Relaxed structures from a DFT study of an O vacancy holding one H in amorphous In-Ga-Zn oxide (In:Ga:Zn = 3:1:2)

They can include metastable forms and reference structures, such as a clean host or a free molecule. Learned potentials proposed many of the starting structures, and made any amorphous part.

A periodic cell (Ga12HIn36O95Zn24, charge -1), relaxed in r2SCAN:
168
Lattice="12.9333 0 0 0 12.9333 0 0 0 12.9333" pbc="T T T"
O 5.109 3.181 0.046
O 7.21 6.808 0.155
O 8.014 4.169 0.318
Ga 1.065 4.672 0.34
O 7.073 10.62 0.318
O 7.645 0.739 0.646
Zn 3.411 2.522 0.732
In 6.139 4.902 0.815
O 10.299 2.971 0.973
O 12.241 5.068 1.023
O 10.594 12.69 0.966
O 4.352 5.771 1.051
Zn 11.211 6.72 1.135
In 8.843 11.584 1.092
O 1.74 6.433 1.202
O 0.13 0.618 1.329
Zn 8.48 7.79 1.272
O 12.117 8.478 1.34
Zn 5.874 9.284 1.33
Ga 12.857 11.708 1.266
In 1.285 8.535 1.363
O 9.618 9.58 1.511
O 2.001 3.667 1.582
In 3.57 11.833 1.819
O 1.634 11.003 1.936
O 3.089 0.986 2.11
O 5.568 12.603 2.081
In 10.915 1.397 2.217
In 8.928 4.275 2.236
O 9.574 6.415 2.176
Ga 7.238 1.03 2.484
In 3.095 5.342 2.645
O 7.113 8.435 2.617
Ga 11.107 9.419 2.611
O 4.679 10.095 2.745
O 8.72 2.18 2.829
O 12.137 10.897 2.839
O 6.898 4.915 2.885
In 1.224 1.346 3.035
O 8.023 12.21 3.002
In 12.494 4.564 3.195
O 12.481 2.505 3.266
O 1.637 8.633 3.414
Zn 4.166 1.828 3.553
O 6.056 1.895 3.593
O 12.116 6.636 3.686
O 4.211 6.811 3.741
In 6.15 11.319 3.707
O 10.41 4.351 3.768
In 6.357 6.805 3.812
O 4.083 3.852 3.88
Zn 8.388 8.929 4.035
O 10.593 0.451 4.062
O 1.438 5.219 4.068
In 1.021 10.708 4.103
In 3.671 8.784 4.232
O 10.356 8.9 4.197
In 10.154 6.43 4.309
Zn 9.361 2.521 4.631
O 0.625 12.768 4.611
O 2.506 1.764 4.727
In 6.174 3.673 4.734
O 8.264 7.112 4.853
In 0.747 7.253 4.914
O 3.023 10.664 4.92
In 9.041 12.194 4.887
O 7.682 10.427 5.04
In 2.432 3.794 5.327
O 5.52 8.378 5.349
O 5.405 12.304 5.398
O 8.167 0.952 5.57
O 6.118 5.612 5.618
In 11.815 0.665 5.709
O 8.157 3.772 5.663
O 0.149 9.526 5.653
Zn 11.154 9.839 5.689
O 2.542 7.572 5.964
Zn 1.854 0.486 6.076
O 10.745 2.509 6.089
O 0.6 3.485 6.322
In 4.384 6.561 6.253
Ga 4.06 11.397 6.273
O 10.576 11.69 6.278
O 10.283 5.842 6.416
O 5.523 2.648 6.532
In 8.036 5.721 6.619
In 6.443 0.815 6.7
In 6.796 9.25 6.749
In 11.793 4.389 6.833
O 3.487 4.707 6.818
O 12.843 6.526 6.838
O 2.786 12.251 7.251
O 0.143 0.778 7.395
In 9.113 2.741 7.396
O 10.907 9.187 7.513
O 4.927 10.251 7.485
Zn 11.139 7.262 7.633
Zn 0.247 9.827 7.575
O 3.052 2.034 7.72
Zn 1.596 7.032 7.729
O 7.667 7.554 7.669
Zn 1.146 2.471 7.862
Ga 4.447 3.406 7.862
O 7.815 10.631 8.027
O 7.939 1.308 8.206
O 4.486 7.48 8.165
In 9.933 10.891 8.236
O 5.319 0.029 8.311
O 8.546 4.515 8.376
O 5.517 4.86 8.536
O 1.558 8.785 8.626
Ga 3.483 0.434 8.651
O 11.087 3.358 8.652
In 3.618 9.254 8.876
O 12.716 10.948 9.039
Zn 12.399 12.806 9.009
O 2.411 5.918 9.087
In 6.105 11.233 9.174
Ga 4.269 6.004 9.267
O 10.078 6.891 9.255
Ga 8.329 7.406 9.375
Zn 10.226 4.883 9.519
O 10.243 12.476 9.482
O 1.034 3.335 9.583
Zn 7.055 4.348 9.649
O 12.357 5.745 9.819
O 4.329 3.048 9.89
In 8.33 0.825 10.106
Ga 1.076 5.173 10.071
Zn 12.16 2.683 10.167
O 5.248 9.616 10.268
O 2.718 10.563 10.378
O 7.494 6.114 10.451
Zn 2.609 2.986 10.638
O 7.916 8.724 10.588
In 0.8 9.825 10.578
O 12.48 0.83 10.746
O 7.198 2.706 10.776
O 7.196 12.097 10.765
Zn 11.318 6.964 10.851
O 4.577 6.523 10.978
O 12.127 8.686 10.99
In 3.016 12.782 11.176
Ga 5.435 2.468 11.284
In 6.21 7.765 11.421
Zn 7.943 10.403 11.385
O 5.007 0.723 11.526
O 9.706 1.442 11.479
O 10.215 4.76 11.482
O 1.964 5.128 11.723
In 10.916 12.642 11.685
Zn 3.79 9.815 11.892
O 9.658 10.961 12.009
O 2.451 1.86 12.124
O 12.829 3.224 12.15
Zn 8.661 5.815 12.091
H 1.485 12.453 12.129
Zn 0.632 1.289 12.425
O 2.068 8.676 12.378
O 10.171 7.362 12.484
In 10.953 9.39 12.523
O 12.408 11.042 12.536
In 3.25 6.816 12.558
Zn 8.517 2.369 12.691
Ga 11.246 3.916 12.712
O 4.064 11.53 12.767
In 6.032 12.455 12.807
O 4.825 8.486 12.885

A periodic cell (Ga12HIn36O95Zn24, charge -1), relaxed in HSE06:
168
Lattice="12.9333 0 0 0 12.9333 0 0 0 12.9333" pbc="T T T"
O 5.067 3.21 0.027
O 7.239 6.77 0.143
O 7.076 10.652 0.331
O 8.01 4.123 0.354
Ga 1.077 4.687 0.353
O 7.603 0.758 0.673
Zn 3.379 2.511 0.71
In 6.151 4.874 0.833
O 10.498 12.783 0.925
O 10.324 2.973 0.982
O 12.249 5.086 1.03
O 4.382 5.771 1.063
Zn 11.209 6.741 1.114
In 8.847 11.577 1.1
O 1.764 6.397 1.246
O 0.118 0.614 1.339
Zn 8.485 7.776 1.272
Ga 12.923 11.704 1.261
In 1.282 8.451 1.395
O 12.132 8.487 1.353
Zn 5.89 9.298 1.354
O 9.634 9.591 1.521
O 2.015 3.673 1.574
In 3.594 11.852 1.836
O 1.673 11.065 1.985
O 3.08 0.993 2.126
O 5.563 12.606 2.114
In 10.932 1.394 2.229
O 9.589 6.409 2.164
In 8.927 4.279 2.263
Ga 7.238 1.034 2.51
In 3.12 5.327 2.647
O 7.13 8.413 2.621
Ga 11.122 9.442 2.615
O 8.72 2.189 2.83
O 4.697 10.103 2.776
O 12.161 10.912 2.817
O 6.903 4.919 2.895
In 1.217 1.329 3.049
O 8.018 12.203 3
O 12.496 2.516 3.238
In 12.488 4.565 3.183
O 1.636 8.633 3.425
Zn 4.154 1.848 3.557
O 6.048 1.921 3.589
O 12.13 6.627 3.698
O 4.226 6.814 3.726
In 6.152 11.331 3.73
O 10.419 4.369 3.765
In 6.364 6.801 3.817
O 4.082 3.861 3.9
O 1.437 5.203 4.05
Zn 8.414 8.921 4.038
O 10.584 0.465 4.064
In 1.038 10.728 4.08
In 3.68 8.768 4.238
O 10.388 8.919 4.2
In 10.17 6.438 4.293
O 0.621 12.777 4.617
O 2.484 1.781 4.732
Zn 9.311 2.463 4.661
In 6.168 3.666 4.761
O 8.281 7.093 4.84
In 0.773 7.208 4.902
In 9.042 12.177 4.867
O 7.678 10.415 5.029
O 3.017 10.62 4.95
In 2.41 3.8 5.316
O 5.521 8.356 5.359
O 5.391 12.293 5.413
O 8.111 0.902 5.522
O 6.129 5.605 5.619
In 11.791 0.641 5.719
O 8.144 3.748 5.693
O 0.181 9.626 5.662
Zn 11.188 9.834 5.746
O 2.553 7.531 5.939
Zn 1.843 0.503 6.094
O 10.718 2.486 6.103
O 0.58 3.543 6.326
In 4.393 6.536 6.257
Ga 4.06 11.372 6.281
O 10.56 11.718 6.262
O 10.285 5.837 6.395
O 5.515 2.626 6.55
In 8.053 5.723 6.602
In 6.444 0.804 6.708
In 6.797 9.238 6.741
In 11.752 4.383 6.804
O 3.481 4.683 6.798
O 12.827 6.583 6.823
O 2.765 12.214 7.246
O 0.12 0.79 7.382
In 9.125 2.762 7.439
O 10.614 9.166 7.449
Zn 0.658 10.059 7.448
O 4.93 10.236 7.489
Zn 11.112 7.313 7.592
O 3.007 1.998 7.716
Zn 1.588 7.037 7.72
O 7.652 7.542 7.664
Zn 1.102 2.487 7.841
Ga 4.41 3.378 7.857
O 7.756 10.655 7.998
O 8.016 1.243 8.177
O 4.485 7.441 8.155
In 9.841 10.914 8.184
O 5.311 0.028 8.31
O 8.548 4.538 8.367
O 5.455 4.835 8.546
O 11.073 3.386 8.637
O 1.67 8.805 8.574
Ga 3.464 0.402 8.65
In 3.708 9.21 8.915
O 0.012 10.998 8.933
Zn 12.35 12.789 9.012
O 2.382 5.904 9.079
O 10.091 6.905 9.247
In 6.096 11.237 9.17
Ga 4.231 5.99 9.274
Ga 8.343 7.424 9.361
Zn 10.256 4.919 9.539
O 10.368 12.374 9.466
O 0.999 3.336 9.574
Zn 7.029 4.398 9.606
O 4.269 3.013 9.867
O 12.354 5.727 9.893
In 8.125 0.936 10.148
Ga 1.079 5.161 10.105
Zn 12.132 2.693 10.171
O 5.301 9.62 10.267
O 7.501 6.133 10.435
O 2.77 10.488 10.414
In 0.843 9.823 10.46
Zn 2.546 2.814 10.553
O 7.921 8.731 10.581
O 7.09 2.747 10.694
O 12.431 0.845 10.772
Zn 11.351 7.046 10.815
O 7.176 12.105 10.755
O 4.563 6.57 10.959
O 12.182 8.756 10.986
In 3.019 12.734 11.192
Ga 5.367 2.486 11.281
O 9.61 1.415 11.429
In 6.238 7.747 11.421
Zn 7.934 10.411 11.394
O 5 0.728 11.55
O 10.187 4.723 11.498
O 1.946 5.191 11.749
In 10.849 12.65 11.662
Zn 3.801 9.79 11.957
O 9.651 10.947 12.023
O 2.416 1.808 12.12
Zn 8.652 5.774 12.082
H 1.488 12.362 12.098
O 12.828 3.253 12.153
Zn 0.58 1.308 12.434
O 10.225 7.401 12.457
O 2.13 8.634 12.474
In 10.99 9.422 12.527
In 3.281 6.801 12.58
O 12.365 11.086 12.573
Ga 11.258 3.947 12.729
Zn 8.616 2.317 12.818
O 4.083 11.527 12.795
In 6.028 12.47 12.832
O 4.895 8.475 12.889

A periodic cell (Ga12HIn36O95Zn24, charge +1), relaxed in r2SCAN:
168
Lattice="12.9333 0 0 0 12.9333 0 0 0 12.9333" pbc="T T T"
O 7.149 6.687 0.23
O 7.055 10.644 0.35
O 8.016 4.137 0.373
Ga 1.066 5.043 0.409
O 5.154 3.044 0.498
O 7.731 0.698 0.646
Zn 3.314 2.506 0.837
O 4.323 5.812 0.871
O 10.334 2.978 0.955
In 6.117 4.856 0.981
O 12.223 5.114 0.98
O 10.71 12.63 0.967
O 1.766 6.687 1.145
In 8.863 11.6 1.096
Zn 11.201 6.767 1.218
Zn 8.526 7.713 1.238
Ga 12.594 11.758 1.236
O 0.202 0.586 1.311
In 1.303 8.804 1.331
Zn 5.92 9.277 1.342
O 12.14 8.504 1.359
O 1.99 3.856 1.451
O 9.644 9.658 1.622
In 3.562 11.825 1.808
O 1.641 10.961 1.886
O 5.544 12.567 2.024
O 3.063 0.968 2.159
In 10.935 1.405 2.232
In 9.012 4.262 2.252
O 9.595 6.372 2.253
Ga 7.341 1.053 2.459
In 3.173 5.387 2.57
O 7.174 8.381 2.563
Ga 11.154 9.422 2.663
O 4.706 10.082 2.725
O 8.823 2.169 2.87
O 6.974 4.909 2.933
O 12.18 10.902 2.875
O 8.064 12.257 3.012
In 1.212 1.203 3.125
O 12.564 2.504 3.192
In 12.532 4.557 3.174
O 1.694 8.644 3.411
Zn 4.233 1.785 3.554
O 6.136 1.823 3.566
O 4.101 3.806 3.73
O 12.157 6.621 3.65
O 4.275 6.791 3.705
In 6.196 11.326 3.661
O 10.485 4.312 3.814
In 6.441 6.817 3.851
Zn 8.488 8.912 3.918
O 1.486 5.256 3.977
O 10.71 0.441 4.096
In 1.074 10.663 4.132
In 3.731 8.778 4.213
O 10.433 8.827 4.222
In 10.231 6.412 4.38
In 6.29 3.64 4.623
Zn 9.528 2.528 4.667
O 0.661 12.698 4.687
O 2.563 1.697 4.771
O 8.333 7.124 4.887
In 0.791 7.278 4.894
O 7.787 10.404 4.944
O 3.085 10.655 4.946
In 9.146 12.161 4.877
In 2.402 3.766 5.153
O 5.595 8.335 5.287
O 5.514 12.217 5.413
O 6.178 5.527 5.605
O 8.235 3.711 5.666
O 0.208 9.473 5.681
Zn 11.203 9.756 5.713
O 8.402 0.892 5.776
In 11.87 0.554 5.856
O 2.617 7.602 6.001
Zn 1.927 0.403 6.106
O 10.866 2.434 6.153
O 5.497 2.47 6.218
In 4.438 6.508 6.181
Ga 4.174 11.305 6.302
O 10.677 11.624 6.299
O 0.699 3.442 6.367
O 10.352 5.777 6.482
O 3.505 4.663 6.606
In 8.098 5.672 6.608
In 6.956 9.213 6.625
In 6.564 0.759 6.671
O 12.916 6.52 6.775
In 11.872 4.328 6.872
O 2.949 12.253 7.296
In 9.175 2.669 7.421
O 5.018 10.041 7.423
O 0.378 0.699 7.488
Ga 4.535 3.386 7.45
O 10.97 9.048 7.509
O 7.596 7.475 7.631
Zn 0.148 9.619 7.649
Zn 1.644 6.962 7.689
Zn 11.193 7.131 7.799
Zn 1.338 2.486 7.907
O 3.274 2.122 7.982
O 7.899 10.532 7.996
O 4.584 7.054 8.177
O 5.487 12.831 8.25
O 7.703 1.616 8.333
In 10.101 10.826 8.294
O 8.562 4.505 8.372
Ga 3.742 0.429 8.611
O 5.45 4.49 8.58
O 11.049 3.305 8.673
In 3.744 8.807 8.714
O 1.619 8.822 8.777
O 2.338 5.762 9.01
O 12.363 10.798 9.049
In 6.135 11.028 9.123
Zn 0.211 12.558 9.141
Ga 4.177 5.576 9.443
O 9.887 6.985 9.363
Ga 8.117 7.422 9.372
Zn 10.185 4.89 9.468
O 12.199 5.857 9.477
O 9.849 12.397 9.546
O 1.004 3.306 9.623
Zn 7.092 4.202 9.595
H 2.417 11.214 9.682
Ga 0.866 5.176 9.92
In 8.136 0.755 10.107
Zn 12.106 2.49 10.082
O 4.432 10.164 10.102
O 1.76 11.502 10.338
O 7.32 8.827 10.389
O 7.365 6.069 10.469
O 12.544 0.651 10.737
O 4.303 6.915 10.748
In 0.637 9.728 10.681
O 4.174 3.953 10.795
O 7.022 11.998 10.797
Zn 11.122 6.863 10.909
O 7.145 2.806 10.952
Zn 2.429 3.262 10.972
In 3.261 0.155 11.127
O 12.128 8.433 11.206
O 9.626 1.403 11.414
Zn 7.876 10.32 11.445
O 10.289 4.97 11.485
In 10.819 12.58 11.476
O 5.133 0.986 11.583
Ga 5.408 2.792 11.596
O 1.653 5.325 11.642
In 6.124 7.522 11.558
O 12.636 3.129 11.939
Zn 3.789 9.94 11.919
O 9.605 10.892 12.02
Zn 8.559 5.697 12.097
O 2.332 1.732 12.185
O 2.073 8.926 12.248
Zn 0.433 1.409 12.482
In 3.176 6.954 12.471
O 12.419 10.981 12.483
Zn 8.505 2.368 12.644
In 10.915 9.365 12.598
Ga 11.237 3.948 12.679
O 9.944 7.455 12.65
O 3.932 11.722 12.665
In 6.037 12.513 12.802
O 4.821 8.581 12.86

A periodic cell (Ga12HIn36O95Zn24, charge +1), relaxed in HSE06:
168
Lattice="12.9333 0 0 0 12.9333 0 0 0 12.9333" pbc="T T T"
O 7.159 6.649 0.207
O 7.992 4.101 0.393
Ga 1.097 5.083 0.43
O 7.049 10.659 0.352
O 5.131 3.072 0.482
O 7.707 0.695 0.666
Zn 3.297 2.499 0.832
O 4.345 5.838 0.912
O 10.332 3.007 0.965
In 6.112 4.847 1.001
O 12.25 5.122 0.98
O 1.793 6.721 1.139
In 8.839 11.607 1.103
O 10.637 12.694 1.058
Zn 11.226 6.783 1.21
Zn 8.539 7.663 1.216
Ga 12.383 11.843 1.245
O 0.206 0.572 1.306
In 1.327 8.833 1.348
O 12.169 8.519 1.36
Zn 5.934 9.27 1.352
O 2.018 3.888 1.451
O 9.674 9.697 1.62
In 3.592 11.826 1.81
O 1.771 10.892 1.979
O 5.542 12.561 2.038
O 3.055 0.966 2.165
O 9.621 6.348 2.239
In 10.899 1.47 2.282
In 9.007 4.26 2.255
Ga 7.332 1.054 2.475
O 7.204 8.339 2.546
In 3.19 5.393 2.589
Ga 11.174 9.428 2.656
O 4.765 10.065 2.761
O 8.815 2.175 2.878
O 6.977 4.912 2.941
O 12.216 10.898 2.851
O 8.05 12.257 3.021
In 1.2 1.176 3.116
O 12.58 2.51 3.168
In 12.529 4.556 3.17
O 1.708 8.603 3.43
Zn 4.215 1.807 3.552
O 6.124 1.855 3.55
O 4.1 3.82 3.749
O 12.16 6.6 3.676
O 4.295 6.793 3.712
In 6.202 11.332 3.679
O 10.487 4.3 3.809
In 6.449 6.815 3.861
Zn 8.498 8.9 3.909
O 1.484 5.247 3.964
O 10.707 0.445 4.113
In 1.116 10.658 4.11
In 3.745 8.765 4.215
O 10.443 8.828 4.202
In 10.235 6.39 4.368
In 6.279 3.649 4.632
Zn 9.471 2.493 4.704
O 0.661 12.688 4.678
O 2.529 1.72 4.76
O 8.351 7.1 4.879
In 0.802 7.272 4.895
O 7.795 10.392 4.94
In 9.139 12.158 4.869
O 3.103 10.623 4.962
In 2.386 3.775 5.149
O 5.606 8.318 5.305
O 5.52 12.223 5.415
O 6.184 5.53 5.611
O 8.36 0.877 5.726
O 8.221 3.71 5.692
O 0.217 9.497 5.653
Zn 11.214 9.754 5.693
In 11.863 0.538 5.856
O 2.63 7.577 6
Zn 1.917 0.412 6.096
O 10.843 2.409 6.174
O 5.504 2.482 6.228
In 4.451 6.503 6.199
Ga 4.179 11.313 6.293
O 10.659 11.623 6.284
O 0.688 3.478 6.373
O 10.36 5.761 6.474
O 3.501 4.662 6.589
In 8.104 5.677 6.604
In 6.958 9.209 6.624
In 6.56 0.773 6.667
In 11.845 4.304 6.847
O 12.918 6.55 6.774
O 2.959 12.266 7.278
In 9.179 2.706 7.45
Ga 4.516 3.387 7.446
O 5.021 10.053 7.411
O 0.368 0.707 7.467
O 10.96 9.056 7.487
O 7.601 7.474 7.627
Zn 0.175 9.632 7.609
Zn 1.66 6.933 7.679
Zn 11.199 7.136 7.786
Zn 1.331 2.507 7.905
O 3.264 2.117 7.967
O 7.882 10.51 8
O 4.554 7.056 8.193
O 5.488 12.847 8.241
O 7.756 1.573 8.311
In 10.089 10.807 8.257
O 8.56 4.521 8.375
Ga 3.736 0.431 8.606
O 5.423 4.492 8.574
O 11.045 3.334 8.665
In 3.751 8.829 8.675
O 1.641 8.826 8.757
O 2.33 5.754 9.026
O 12.394 10.789 9.013
In 6.124 11.045 9.103
Zn 0.217 12.551 9.129
O 9.891 6.996 9.355
Ga 8.121 7.416 9.368
Zn 10.201 4.92 9.477
Ga 4.161 5.564 9.463
O 12.202 5.886 9.525
O 9.831 12.345 9.524
O 0.991 3.318 9.623
Zn 7.069 4.21 9.579
H 2.432 11.22 9.707
Ga 0.859 5.182 9.94
In 8.129 0.728 10.093
Zn 12.104 2.499 10.077
O 4.454 10.139 10.082
O 7.351 8.8 10.417
O 1.766 11.475 10.359
O 7.367 6.061 10.454
In 0.673 9.685 10.616
O 12.52 0.643 10.705
O 4.164 3.917 10.771
O 4.33 6.859 10.793
O 7.004 11.997 10.777
O 7.133 2.802 10.932
Zn 11.108 6.913 10.916
Zn 2.407 3.268 10.989
In 3.279 0.161 11.132
O 12.117 8.499 11.197
O 9.593 1.34 11.415
Zn 7.867 10.332 11.442
In 10.81 12.549 11.413
O 10.282 4.974 11.504
O 5.135 0.986 11.615
Ga 5.404 2.79 11.593
In 6.141 7.509 11.554
O 1.654 5.305 11.653
O 12.597 3.098 11.932
Zn 3.8 9.942 11.906
O 9.585 10.918 12.043
Zn 8.523 5.618 12.077
O 2.321 1.719 12.177
O 2.082 8.93 12.248
Zn 0.42 1.387 12.466
In 3.215 6.98 12.504
O 12.322 11.065 12.503
Zn 8.496 2.34 12.645
In 10.917 9.4 12.608
Ga 11.249 3.965 12.692
O 9.984 7.493 12.66
O 3.946 11.722 12.665
O 4.848 8.583 12.846
In 6.034 12.513 12.814

A periodic cell (Ga12HIn36O95Zn24, charge +1), relaxed in r2SCAN:
168
Lattice="12.9333 0 0 0 12.9333 0 0 0 12.9333" pbc="T T T"
O 4.969 3.11 0.057
O 7.176 6.763 0.112
Ga 0.994 4.874 0.183
O 7.964 4.112 0.315
O 7.067 10.566 0.313
O 7.633 0.688 0.671
Zn 3.247 2.478 0.816
In 6.094 4.833 0.801
O 10.296 2.966 0.932
O 10.632 12.642 1.018
O 12.19 5.078 1.057
O 4.398 5.834 1.102
O 1.74 6.479 1.101
In 8.838 11.558 1.108
Zn 11.19 6.736 1.16
Zn 8.475 7.762 1.218
O 12.093 8.513 1.314
In 1.262 8.58 1.303
Zn 5.86 9.215 1.327
Ga 12.684 11.704 1.297
O 0.113 0.59 1.39
O 1.893 3.756 1.486
O 9.587 9.575 1.536
O 1.533 10.978 1.926
In 3.488 11.784 1.904
O 5.493 12.518 2.097
O 3.007 0.944 2.192
In 10.907 1.411 2.219
In 8.913 4.286 2.212
O 9.537 6.39 2.188
Ga 7.285 1.041 2.506
In 3.049 5.31 2.585
O 7.107 8.398 2.594
Ga 11.07 9.392 2.63
O 4.643 10.03 2.727
O 8.733 2.207 2.836
O 6.862 4.902 2.855
O 12.04 10.91 2.893
O 8.007 12.222 3.023
In 12.519 4.557 3.132
In 1.158 1.244 3.169
O 12.472 2.496 3.297
O 1.582 8.614 3.379
Zn 4.135 1.762 3.588
O 6.028 1.841 3.561
O 10.44 4.342 3.75
O 12.09 6.635 3.662
In 6.118 11.266 3.707
O 4.021 3.794 3.828
O 4.163 6.756 3.781
In 6.332 6.794 3.796
O 1.416 5.244 4.031
Zn 8.379 8.925 4.016
In 0.948 10.694 4.087
O 10.528 0.627 4.16
In 3.614 8.755 4.172
O 10.348 8.867 4.224
In 10.136 6.443 4.303
Zn 9.626 2.668 4.557
In 6.16 3.669 4.606
O 0.566 12.74 4.728
O 2.496 1.713 4.813
O 8.222 7.104 4.841
In 0.696 7.251 4.904
O 2.967 10.642 4.861
In 9.019 12.225 4.901
O 7.648 10.427 5.022
In 2.341 3.784 5.251
O 5.494 8.381 5.326
O 5.228 12.253 5.368
O 8.148 3.789 5.472
O 6.076 5.564 5.624
O 8.037 0.901 5.671
O 0.124 9.554 5.683
In 11.764 0.66 5.834
Zn 11.131 9.803 5.771
O 2.474 7.603 5.958
Zn 1.794 0.562 6.23
In 4.328 6.58 6.153
O 10.633 2.486 6.321
O 0.547 3.49 6.317
Ga 3.973 11.261 6.279
O 10.553 11.719 6.287
O 10.23 5.83 6.396
O 5.576 2.637 6.451
In 8.023 5.688 6.566
In 6.237 0.682 6.668
O 3.404 4.738 6.732
In 6.818 9.182 6.74
In 11.71 4.371 6.86
O 12.771 6.558 6.885
In 8.655 2.523 7.109
O 2.373 11.795 7.187
O 10.452 9.111 7.432
Zn 0.664 10.118 7.438
O 0.165 0.855 7.48
O 4.882 10.194 7.487
O 3.034 2.025 7.638
Ga 4.402 3.439 7.611
Zn 11.048 7.301 7.586
Zn 1.532 7.084 7.707
O 7.688 7.478 7.69
Zn 1.124 2.635 7.934
O 7.714 10.66 7.977
O 4.494 7.401 8.107
H 2.46 11.983 8.139
In 9.835 10.895 8.221
O 5.028 12.856 8.227
O 7.625 1.215 8.281
O 8.451 4.299 8.283
O 1.64 8.838 8.613
O 5.309 4.648 8.698
O 11.507 3.772 8.868
In 3.673 9.16 8.917
O 12.768 10.951 8.926
Ga 3.705 0.983 9.048
Zn 12.379 12.796 9.045
O 2.303 6 9.114
Ga 4.176 5.986 9.236
In 6.054 11.252 9.158
O 10.191 6.723 9.299
Ga 8.431 7.351 9.37
Zn 9.963 4.7 9.504
O 10.254 12.472 9.455
Zn 6.997 4.271 9.645
O 1.213 3.359 9.704
O 4.273 2.583 9.951
In 8.331 0.782 10.102
Zn 12.311 2.684 10.237
Ga 1.221 5.156 10.29
O 5.195 9.646 10.289
O 7.53 6.04 10.381
O 2.613 10.68 10.417
O 7.92 8.69 10.53
In 0.737 9.751 10.503
O 7.215 12.03 10.714
O 12.543 0.788 10.81
O 7.192 2.674 10.832
O 11.981 8.694 10.844
O 4.557 6.591 10.903
Zn 2.67 2.983 10.997
Zn 11.335 6.832 10.966
In 3.083 12.68 11.21
Ga 5.482 2.329 11.391
O 12.923 5.831 11.411
In 6.228 7.744 11.381
Zn 7.957 10.366 11.364
O 5.09 0.556 11.512
O 9.698 1.387 11.481
O 10.18 4.772 11.458
In 10.922 12.613 11.677
O 2.385 4.817 11.778
Zn 3.723 9.795 11.898
O 9.65 10.957 12.032
Zn 8.611 5.764 12.087
O 2.367 1.498 12.237
O 12.81 3.207 12.172
O 2.052 8.665 12.304
O 10.094 7.38 12.542
In 10.943 9.368 12.489
O 12.433 11.067 12.505
Zn 0.48 1.409 12.592
In 3.314 6.817 12.558
Zn 8.543 2.324 12.711
Ga 11.245 3.977 12.699
O 4.826 8.485 12.844
O 3.896 11.518 12.818
In 5.999 12.353 12.909
